Relaxed crystal structures

K2FeBr4 (P-1), relaxed in r2SCAN+U:
{"group": "P-1", "cell": {"a": 7.386, "b": 7.557, "c": 9.05, "alpha": 89.12, "beta": 71.51, "gamma": 89.15}, "sites": [["K", "2i", 0.2137, 0.2263, 0.447], ["K", "2i", 0.2567, 0.2717, 0.9359], ["Fe", "2i", 0.2356, 0.7495, 0.6955], ["Br", "2i", 0.006, 0.9997, 0.7714], ["Br", "2i", 0.0102, 0.4996, 0.7412], ["Br", "2i", 0.4125, 0.7689, 0.4168], ["Br", "2i", 0.4226, 0.7265, 0.875]]}

CuFeBr4 (P-42c), relaxed in r2SCAN+U:
{"group": "P-42c", "cell": {"a": 5.747, "c": 10.68}, "sites": [["Cu", "2e", 0, 0, 0], ["Fe", "2b", 0.5, 0, 0.25], ["Br", "8n", 0.2594, 0.2419, 0.1241]]}

CuFeBr4 (P-42c), relaxed in r2SCAN:
{"group": "P-42c", "cell": {"a": 5.736, "c": 10.653}, "sites": [["Cu", "2e", 0, 0, 0], ["Fe", "2b", 0.5, 0, 0.25], ["Br", "8n", 0.2603, 0.2413, 0.1243]]}

FeThBr6 (P-1), relaxed in r2SCAN+U:
{"group": "P-1", "cell": {"a": 6.812, "b": 6.85, "c": 7.435, "alpha": 62.95, "beta": 63.18, "gamma": 60.34}, "sites": [["Fe", "1a", 0, 0, 0], ["Th", "1h", 0.5, 0.5, 0.5], ["Br", "2i", 0.0817, 0.3984, 0.7602], ["Br", "2i", 0.2367, 0.9207, 0.2393], ["Br", "2i", 0.4004, 0.7605, 0.7584]]}

FeThI5Br (P1), relaxed in r2SCAN+U:
{"group": "P1", "cell": {"a": 7.473, "b": 7.432, "c": 8.325, "alpha": 63.59, "beta": 63.59, "gamma": 58.69}, "sites": [["Fe", "1a", 0, 0, 0], ["Th", "1a", 0.316, 0.3284, 0.0099], ["I", "1a", 0.0697, 0.3963, 0.761], ["I", "1a", 0.2307, 0.9104, 0.248], ["I", "1a", 0.3835, 0.7605, 0.7648], ["I", "1a", 0.6059, 0.2152, 0.2461], ["I", "1a", 0.7549, 0.0848, 0.7618], ["Br", "1a", 0.9466, 0.6074, 0.2207]]}

FeZrI4Br2 (C2/m), relaxed in r2SCAN+U:
{"group": "C2/m", "cell": {"a": 10.854, "b": 12.202, "c": 14.277, "beta": 131.72}, "sites": [["Zr", "2a", 0, 0, 0], ["Zr", "2c", 0, 0, 0.5], ["Fe", "4i", -0.0367, 0, 0.2321], ["I", "4i", 0.2422, 0, 0.2768], ["I", "4i", 0.284, 0, 1.0149], ["I", "8j", -0.0625, 0.1739, 0.3298], ["Br", "4g", 0, 0.2086, 0], ["Br", "4i", 0.304, 0, 0.6073]]}

FeThI4Br2 (C2/m), relaxed in r2SCAN+U:
{"group": "C2/m", "cell": {"a": 11.413, "b": 12.169, "c": 15.027, "beta": 132.99}, "sites": [["Th", "2a", 0, 0, 0], ["Th", "2c", 0, 0, 0.5], ["Fe", "4i", 0.9851, 0, 0.2431], ["I", "4i", 0.2555, 0, 0.2887], ["I", "4i", 0.2715, 0, 0.9948], ["I", "8j", 0.976, 0.1813, 0.3382], ["Br", "4g", 0, 0.2253, 0], ["Br", "4i", 0.3276, 0, 0.6485]]}

FeThI5Br (Cc), relaxed in r2SCAN+U:
{"group": "Cc", "cell": {"a": 7.402, "b": 12.78, "c": 14.414, "beta": 90.88}, "sites": [["Fe", "4a", 0, 0.6735, 0], ["Th", "4a", 0.4953, 0.8332, 0.0046], ["I", "4a", 0.3095, 0.6702, 0.8795], ["I", "4a", 0.1548, 0.8287, 0.1239], ["I", "4a", 0.8383, 0.8275, 0.8831], ["I", "4a", 0.6457, 0.0181, 0.1223], ["I", "4a", 0.3392, 0.0109, 0.8835], ["Br", "4a", 0.6907, 0.682, 0.1085]]}
